Relaxed structures from a DFT study of one NH3 molecule in densified amorphous SiO2

They can include metastable forms, forms that only their symmetry keeps from distorting, and reference structures, such as a clean host or a free molecule. Many lattices were held, and may come from another functional. Learned potentials proposed many of the starting structures, and made any amorphous part.

A cell of the film with one added NH3 (3 H, 1 N, 80 O and 40 Si atoms), relaxed in r2SCAN+rVV10:
124
Lattice="11.7493 -0.0662 -0.1625 -0.0661 11.8733 -0.0341 -0.1629 -0.0379 11.2884" pbc="T T T"
O 3.18 7.323 -0.029
O 8.021 5.111 0.077
Si 1.951 6.306 0.265
O 2.361 9.882 0.348
O 0.613 7.21 0.397
Si 9.571 4.991 0.548
Si 3.515 8.788 0.549
H 5.422 5.025 0.592
Si 10.342 10.584 0.618
O 0.129 11.114 0.624
O 6.894 7.475 0.662
O 10.32 8.956 0.728
O 6.111 1.744 0.864
O 2.179 1.233 1.123
Si 11.114 7.61 1.187
O 5.866 11.088 1.213
O 10.155 6.32 1.269
O 9.509 3.803 1.632
O 2.226 5.393 1.573
O 9.87 11.468 1.901
Si 5.904 0.619 2.057
O 3.676 8.485 2.145
Si 6.942 7.54 2.255
O 11.692 1.631 2.41
Si 1.553 1.651 2.546
O 4.511 4.359 2.451
O 6.117 8.874 2.708
O 4.514 1.023 2.785
Si 2.9 4.535 2.772
O 0.028 8.099 2.761
O 2.17 3.1 2.929
O 6.316 6.181 2.897
O 8.435 7.767 2.852
Si 10.419 0.776 2.958
Si 8.836 3.391 3.028
O 7.214 3.698 3.032
O 9.176 1.806 3.171
O 6.882 0.327 3.327
Si 5.909 4.66 3.278
Si 4.619 9.053 3.33
O 2.05 0.436 3.493
O 4.013 10.516 3.647
Si 3.611 0.174 3.831
O 8.444 10.194 3.93
O 2.607 5.358 4.141
O 9.611 4.247 4.179
Si 8.68 8.619 4.213
Si -0.02 8.295 4.35
O 10.912 0.166 4.392
Si 7.352 11.248 4.49
O 10.197 8.385 4.701
O 5.386 4.458 4.787
O 4.813 8.278 4.757
O 0.932 9.544 4.821
O 0.609 6.978 5.015
O 3.703 0.737 5.346
O 0.416 4.453 5.305
Si 1.487 5.658 5.272
O 7.53 8.141 5.271
O 6.212 10.396 5.302
Si 10.629 3.975 5.414
O 8.116 0.273 5.641
O 10.64 2.405 5.666
Si 6.088 8.806 5.662
Si 11.251 0.935 5.791
O 7.532 4.501 6.179
O 1.091 1.153 6.264
Si 5.919 4.49 6.293
Si 1.534 9.587 6.335
Si 2.609 0.624 6.549
O 2.63 8.423 6.559
O 10.068 4.721 6.739
O 2.237 5.863 6.694
O 2.31 10.923 6.786
O 10.358 0.269 6.988
O 5.558 5.883 6.988
Si 8.737 0.494 7.098
O 5.283 3.247 7.124
O 5.811 8.489 7.217
Si 8.584 5.046 7.279
O 0.236 9.29 7.271
O 8.191 1.984 7.43
O 8.497 6.625 7.579
Si 2.578 7.173 7.585
O 3.34 1.439 7.746
Si 5.471 7.114 8.018
Si 4.164 2.764 8.195
O 3.088 3.983 8.341
O 8.087 11.49 8.288
O 3.921 7.097 8.456
O 8.738 9.095 8.573
O 8.162 4.26 8.661
O 1.456 7.468 8.7
O 10.693 7.451 8.705
Si 0.202 8.472 8.673
Si 9.089 7.539 8.788
Si 8.311 2.656 8.884
O 0.377 3.636 8.96
O 9.815 2.325 9.322
O 6.37 6.933 9.313
Si 1.905 3.932 9.439
Si 8.305 10.381 9.435
O 4.916 2.569 9.636
O 0.319 9.591 9.816
Si 11.025 3.149 9.941
O 7.35 2.002 9.997
O 1.596 0.092 10.11
O 5.353 0.076 10.169
O 8.611 7.03 10.221
O 2.384 2.657 10.323
H 5.361 4.594 10.301
O 1.833 5.267 10.304
O 6.97 10.023 10.269
Si 5.874 1.585 10.507
O 9.352 10.907 10.559
O 10.478 4.466 10.703
Si 7.105 6.419 10.718
H 4.617 6 10.751
Si 1.045 10.596 10.821
Si 1.478 1.488 10.941
N 5.414 5.385 10.95
O 4.591 9.338 10.974
Si 5.63 10.569 10.954
O -0.003 2.131 11.065

A cell of the film with one added NH3 (3 H, 1 N, 80 O and 40 Si atoms), relaxed in r2SCAN+rVV10:
124
Lattice="11.7493 -0.0662 -0.1625 -0.0661 11.8733 -0.0341 -0.1629 -0.0379 11.2884" pbc="T T T"
O 8.014 5.276 -0.004
Si 2.088 6.36 0.383
O 0.653 7.146 0.357
O 3.262 7.466 0.442
Si 3.552 9.072 0.453
Si 9.519 5.017 0.568
Si 10.385 10.531 0.614
O 0.182 11.029 0.591
O 6.836 7.474 0.658
O 10.362 8.907 0.744
O 6.117 1.653 0.916
O 2.13 1.116 1.053
Si 11.171 7.562 1.152
O 6.209 10.979 1.161
O 10.135 6.333 1.286
O 9.354 3.807 1.599
O 2.188 5.371 1.682
O 9.905 11.367 1.921
Si 5.947 0.452 2.049
O 3.654 9.552 1.969
Si 6.784 7.465 2.27
O 11.668 1.526 2.372
Si 1.524 1.491 2.496
O 4.433 4.205 2.506
O 4.464 0.669 2.669
O 0.15 8.004 2.716
O 5.797 8.649 2.692
Si 2.835 4.378 2.805
O 6.267 6.032 2.82
O 2.107 2.952 2.89
O 8.267 7.769 2.856
Si 10.403 0.705 2.962
Si 8.768 3.321 3.017
H 2.288 7.83 2.994
O 9.159 1.746 3.115
O 7.146 3.565 3.08
Si 5.846 4.542 3.274
O 2.007 0.273 3.438
O 6.814 0.271 3.421
Si 4.383 9.03 3.452
H 3.466 6.818 3.607
N 3.081 7.762 3.634
Si 3.561 0.062 3.872
O 8.404 10.188 3.946
O 9.567 4.199 4.14
O 2.546 5.141 4.231
Si 8.637 8.606 4.192
O 3.933 10.434 4.198
Si -0.027 8.228 4.3
O 10.891 0.161 4.426
H 2.769 7.871 4.609
O 10.185 8.334 4.561
Si 7.358 11.247 4.593
O 0.934 9.486 4.72
O 5.347 4.461 4.807
O 4.98 8.311 4.941
O 0.598 6.907 4.978
O 3.597 0.927 5.26
Si 1.427 5.566 5.338
Si 10.537 3.954 5.418
O 0.345 4.388 5.374
O 7.638 8.14 5.375
O 8.181 0.353 5.639
O 6.359 10.409 5.571
O 10.511 2.392 5.699
Si 11.208 0.956 5.817
Si 6.207 8.799 5.839
O 7.494 4.505 6.181
Si 1.523 9.633 6.234
O 1.04 1.246 6.272
Si 5.881 4.448 6.314
Si 2.569 0.713 6.503
O 2.603 8.439 6.47
O 10.008 4.781 6.704
O 2.176 5.901 6.741
O 2.26 10.989 6.664
O 10.361 0.284 7.041
Si 8.741 0.549 7.127
O 5.297 3.168 7.12
O 5.495 5.802 7.073
O 0.212 9.311 7.134
Si 8.53 5.071 7.275
O 6.014 8.372 7.406
O 8.17 2.023 7.485
O 8.402 6.652 7.585
Si 2.566 7.244 7.583
O 3.312 1.44 7.746
Si 5.469 7.015 8.124
Si 4.198 2.723 8.231
O 8.091 11.557 8.325
O 3.165 3.982 8.382
O 3.904 7.18 8.445
O 8.926 9.211 8.382
O 10.725 7.396 8.509
Si 9.144 7.637 8.624
Si 0.155 8.543 8.56
O 8.173 4.313 8.675
O 1.482 7.648 8.706
Si 8.354 2.717 8.923
O 0.476 3.863 9.079
O 9.908 2.446 9.243
Si 8.403 10.382 9.374
Si 2.037 4.041 9.533
O 6.209 6.606 9.502
O 4.952 2.458 9.647
O 0.038 9.723 9.64
O 1.376 0.236 9.956
Si 11.066 3.281 9.952
O 5.614 0.039 10.147
O 7.444 2.11 10.106
O 8.644 7.339 10.124
O 7.093 9.848 10.151
O 2.409 2.722 10.407
O 2.143 5.402 10.372
Si 5.971 1.576 10.55
Si 0.935 10.667 10.589
O 9.391 10.882 10.563
O 10.426 4.547 10.72
Si 7.293 6.651 10.694
O 4.686 9.384 10.834
Si 1.434 1.551 10.916
Si 5.828 10.507 10.896
O 2.216 9.831 10.992
O -0.003 2.276 11.116

A cell of the film with one added NH3 (3 H, 1 N, 80 O and 40 Si atoms), relaxed in r2SCAN+rVV10:
124
Lattice="11.7493 -0.0662 -0.1625 -0.0661 11.8733 -0.0341 -0.1629 -0.0379 11.2884" pbc="T T T"
O 8.053 5.235 -0.113
O 4.862 9.163 -0.052
O 3.164 7.255 0.144
Si 1.943 6.229 0.289
O 0.584 7.127 0.371
O 2.408 9.832 0.376
Si 9.547 4.953 0.487
Si 10.322 10.555 0.618
O 0.109 11.099 0.594
O 6.899 7.413 0.704
Si 3.538 8.708 0.708
O 10.354 8.93 0.759
O 6.187 1.791 0.937
O 5.649 11.12 1.042
O 2.16 1.259 1.132
O 10.098 6.296 1.206
Si 11.114 7.553 1.174
O 9.352 3.771 1.543
O 2.106 5.241 1.563
O 9.881 11.427 1.924
Si 5.856 0.56 1.994
Si 6.901 7.533 2.301
O 3.574 8.485 2.333
O 11.671 1.614 2.404
O 4.47 4.339 2.459
Si 1.535 1.621 2.568
O 6.068 8.865 2.749
O 4.492 1.003 2.768
Si 2.869 4.482 2.776
O 0.033 7.972 2.765
O 6.286 6.179 2.946
O 8.408 7.788 2.857
Si 10.395 0.766 2.962
O 2.163 3.042 3.026
Si 8.778 3.367 2.989
O 9.133 1.785 3.137
O 7.174 3.694 3.063
O 6.81 0.155 3.277
Si 5.857 4.649 3.279
Si 4.598 9.048 3.448
O 2.029 0.367 3.472
Si 3.601 0.189 3.842
O 4.046 10.53 3.809
O 8.458 10.189 4.028
O 9.643 4.227 4.074
O 2.603 5.378 4.108
Si 8.688 8.604 4.232
Si -0.008 8.255 4.341
O 10.882 0.224 4.425
Si 7.31 11.216 4.527
O 10.211 8.357 4.69
O 5.354 4.447 4.803
O 0.94 9.524 4.773
O 4.848 8.251 4.863
O 0.622 6.98 5.077
O 3.645 0.884 5.311
Si 10.633 4.024 5.345
O 0.439 4.444 5.258
Si 1.51 5.651 5.261
O 7.564 8.077 5.294
O 6.258 10.331 5.442
O 8.003 0.345 5.643
O 10.601 2.477 5.728
Si 11.19 0.991 5.834
Si 6.144 8.729 5.758
O 7.526 4.555 6.15
O 1.037 1.17 6.34
Si 5.914 4.435 6.299
Si 1.565 9.621 6.274
Si 2.59 0.69 6.535
O 2.647 8.451 6.546
O 10.073 4.916 6.578
O 2.29 5.857 6.672
O 2.369 10.958 6.68
O 10.251 0.323 6.991
Si 8.63 0.567 7.108
O 5.324 3.159 7.11
O 5.505 5.772 7.083
Si 8.604 5.148 7.197
O 5.929 8.349 7.326
O 0.293 9.397 7.261
O 8.08 2.057 7.446
O 8.425 6.719 7.553
Si 2.59 7.179 7.552
O 3.369 1.4 7.779
Si 5.471 6.983 8.12
Si 4.224 2.737 8.234
O 3.13 3.95 8.315
H 4.861 10.675 8.306
O 7.995 11.601 8.337
O 8.773 9.264 8.396
O 3.911 7.171 8.466
O 10.695 7.527 8.55
O 8.325 4.37 8.596
O 1.449 7.471 8.646
Si 9.112 7.715 8.627
Si 0.239 8.521 8.623
Si 8.359 2.772 8.861
O 0.424 3.648 8.93
H 3.99 9.426 8.958
N 4.329 10.377 9.127
O 9.873 2.336 9.172
H 3.528 11.016 9.182
Si 1.956 3.923 9.421
Si 8.222 10.415 9.41
O 6.23 6.642 9.498
O 4.968 2.588 9.669
O 0.364 9.565 9.829
Si 11.061 3.119 9.877
O 5.748 0.217 10.135
O 7.465 2.317 10.11
O 8.641 7.382 10.128
O 6.88 9.891 10.141
O 1.692 0.031 10.155
O 2.398 2.626 10.298
O 1.874 5.263 10.274
Si 6.027 1.727 10.572
O 9.263 10.845 10.592
O 10.483 4.399 10.691
Si 7.321 6.643 10.693
Si 5.478 10.53 10.732
Si 1.501 1.463 10.932
Si 1.081 10.547 10.869
O -0.003 2.06 10.981

A cell of the film with one added NH3 (3 H, 1 N, 80 O and 40 Si atoms), relaxed in r2SCAN+rVV10:
124
Lattice="11.7493 -0.0662 -0.1625 -0.0661 11.8733 -0.0341 -0.1629 -0.0379 11.2884" pbc="T T T"
O 8.18 5.303 -0.103
O 3.219 7.188 0.173
Si 1.943 6.205 0.352
O 0.619 7.158 0.409
O 2.283 9.721 0.419
Si 9.622 4.949 0.592
H 6.815 4.408 0.672
H 5.307 5.108 0.682
O 6.933 7.443 0.71
Si 3.487 8.688 0.685
Si 10.314 10.503 0.678
O 0.086 11.097 0.685
O 6.08 1.61 0.85
H 5.456 3.487 0.921
O 10.385 8.893 0.9
N 5.892 4.388 1.112
O 2.145 1.386 1.214
O 6.162 10.973 1.189
O 10.179 6.268 1.325
Si 11.184 7.531 1.278
O 9.285 3.788 1.636
O 1.993 5.261 1.668
O 9.774 11.385 1.93
Si 5.916 0.464 2.044
Si 6.889 7.506 2.331
O 3.608 8.452 2.296
O 11.577 1.527 2.411
O 4.423 0.755 2.599
Si 1.433 1.615 2.634
O 4.192 4.245 2.7
O 6.054 8.839 2.77
O 6.218 6.187 2.942
O 8.391 7.741 2.904
O 0.116 7.882 2.875
Si 10.315 0.69 2.992
Si 2.637 4.49 2.959
Si 8.744 3.328 3.097
Si 5.788 4.593 3.095
O 9.089 1.737 3.185
O 1.896 3.059 3.199
O 7.154 3.6 3.201
O 6.74 0.263 3.436
O 1.966 0.311 3.453
Si 4.584 8.975 3.475
Si 3.541 0.089 3.785
O 3.973 10.431 3.837
O 8.347 10.18 3.971
O 9.636 4.16 4.185
Si 8.653 8.618 4.246
O 2.386 5.44 4.25
O 10.82 0.091 4.428
Si -0.022 8.236 4.435
Si 7.257 11.196 4.591
O 5.389 4.528 4.728
O 10.192 8.476 4.682
O 1.008 9.448 4.823
O 4.847 8.188 4.885
O 3.642 0.861 5.211
O 0.424 6.959 5.299
O 7.568 8.098 5.35
Si 10.578 3.898 5.482
O 0.369 4.389 5.478
Si 1.357 5.655 5.469
O 6.193 10.307 5.469
O 8.036 0.242 5.713
O 10.588 2.326 5.728
Si 11.186 0.846 5.829
Si 6.117 8.704 5.801
Si 5.893 4.439 6.219
O 7.517 4.475 6.171
O 1.035 1.017 6.272
Si 1.659 9.568 6.312
Si 2.614 0.624 6.459
O 2.692 8.364 6.612
O 2.5 10.896 6.626
O 10.008 4.675 6.785
O 2.146 5.849 6.873
O 10.288 0.199 7.036
O 5.273 3.162 7.035
O 5.55 5.746 7.1
Si 8.676 0.477 7.157
Si 8.522 5.008 7.301
O 0.385 9.435 7.313
O 5.912 8.317 7.364
O 8.148 1.977 7.463
O 8.448 6.597 7.63
O 3.308 1.419 7.679
Si 2.602 7.166 7.7
Si 4.19 2.705 8.149
Si 5.491 6.944 8.152
O 8.795 9.199 8.334
O 3.14 3.938 8.364
O 8.021 11.545 8.402
O 10.758 7.504 8.472
O 3.943 7.04 8.56
Si 9.176 7.659 8.6
O 8.111 4.245 8.689
Si 0.264 8.567 8.671
O 1.53 7.595 8.827
Si 8.29 2.649 8.914
O 0.414 3.632 8.983
O 9.815 2.354 9.301
Si 8.286 10.313 9.403
Si 1.956 3.896 9.459
O 6.306 6.648 9.525
O 4.936 2.391 9.569
Si 11.06 3.104 9.938
O 0.216 9.62 9.877
O 7.374 1.985 10.066
O 8.74 7.435 10.143
O 5.37 11.798 10.139
O 6.941 9.784 10.155
O 1.693 0.013 10.267
O 2.406 2.596 10.32
O 1.881 5.217 10.351
Si 5.896 1.459 10.478
O 9.297 10.72 10.607
Si 7.415 6.705 10.699
O 10.548 4.382 10.801
Si 1.023 10.539 10.917
Si 1.505 1.459 10.994
O -0.01 2.022 11.008
Si 5.699 10.422 10.968
O 4.568 9.285 11.137

A cell of the film with one added NH3 (3 H, 1 N, 80 O and 40 Si atoms), relaxed in r2SCAN+rVV10:
124
Lattice="11.7493 -0.0662 -0.1625 -0.0661 11.8733 -0.0341 -0.1629 -0.0379 11.2884" pbc="T T T"
O 8.07 5.361 -0.091
O 3.168 7.307 -0.014
Si 1.93 6.293 0.195
O 0.601 7.237 0.295
Si 9.586 5.041 0.438
O 2.31 9.852 0.365
O 0.071 11.177 0.54
Si 3.491 8.764 0.568
Si 10.296 10.608 0.571
O 7.017 7.669 0.669
O 6.058 1.621 0.79
O 10.37 9.002 0.821
O 6.333 10.942 1.014
O 2.167 1.366 1.057
O 10.152 6.364 1.167
Si 11.159 7.619 1.155
O 9.476 3.846 1.492
O 2.025 5.331 1.5
O 9.792 11.557 1.797
Si 5.971 0.376 1.884
O 3.656 8.451 2.165
O 11.651 1.691 2.34
Si 6.902 7.543 2.272
O 4.437 0.488 2.433
O 4.375 4.535 2.431
Si 1.511 1.677 2.487
Si 2.788 4.588 2.724
O 6.208 6.185 2.711
O 0.094 7.949 2.757
O 6.071 8.88 2.764
Si 10.348 0.856 2.862
O 8.403 7.73 2.879
O 2.172 3.083 2.981
Si 8.873 3.528 2.955
O 7.328 3.979 3.024
O 9.126 1.912 3.092
H 4.952 2.311 3.072
O 6.791 0.239 3.293
O 1.961 0.337 3.307
Si 5.809 4.657 3.305
Si 4.573 8.927 3.414
Si 3.498 -0.024 3.663
O 3.848 10.317 3.848
N 5.366 2.784 3.874
O 8.425 10.179 3.926
O 9.777 4.324 4.061
O 2.484 5.44 4.072
H 6.158 2.222 4.193
Si 8.685 8.603 4.206
O 10.822 0.216 4.289
Si -0.005 8.261 4.327
Si 7.295 11.185 4.479
H 4.654 2.722 4.605
O 10.218 8.421 4.65
O 0.963 9.518 4.728
O 5.4 5.088 4.846
O 4.862 8.146 4.827
O 3.635 0.821 5.062
O 0.544 6.984 5.131
Si 1.483 5.688 5.306
O 7.59 8.11 5.309
O 6.204 10.312 5.34
Si 10.66 4.012 5.386
O 0.475 4.437 5.413
O 7.997 0.313 5.584
O 10.589 2.439 5.628
Si 11.188 0.957 5.692
Si 6.13 8.714 5.716
O 1.041 1.139 6.113
O 7.526 4.51 6.125
Si 1.606 9.632 6.22
Si 2.595 0.681 6.33
Si 5.913 4.611 6.276
O 2.685 8.469 6.495
O 2.409 10.975 6.564
O 10.047 4.774 6.679
O 2.329 5.918 6.669
O 10.288 0.28 6.88
O 5.218 3.24 6.852
Si 8.675 0.538 7.021
Si 8.562 5.048 7.24
O 0.338 9.446 7.22
O 5.936 8.372 7.287
O 8.135 2.022 7.375
O 5.653 5.731 7.364
O 3.324 1.489 7.518
Si 2.637 7.242 7.549
O 8.442 6.628 7.581
Si 4.185 2.77 8.033
O 3.132 3.998 8.247
Si 5.504 7.08 8.189
O 8.046 11.567 8.245
O 8.854 9.218 8.256
O 10.763 7.498 8.427
O 3.937 7.201 8.471
O 8.179 4.269 8.625
O 1.503 7.559 8.644
Si 9.185 7.672 8.557
Si 0.262 8.564 8.574
Si 8.306 2.666 8.842
O 0.403 3.669 8.851
O 9.833 2.338 9.212
Si 1.942 3.95 9.337
Si 8.3 10.355 9.269
O 4.959 2.442 9.428
O 6.266 6.863 9.579
Si 11.04 3.183 9.82
O 0.281 9.608 9.791
O 6.92 9.819 9.935
O 7.378 2.015 9.99
O 5.428 -0.009 10.087
O 1.632 0.08 10.1
O 8.757 7.441 10.093
O 2.407 2.644 10.182
O 1.841 5.28 10.211
Si 5.885 1.531 10.408
O 9.257 10.793 10.507
O 10.464 4.501 10.574
Si 7.404 6.792 10.708
Si 5.727 10.454 10.806
Si 1.03 10.601 10.806
Si 1.488 1.519 10.856
O 0.007 2.169 10.951
O 4.565 9.362 11.014
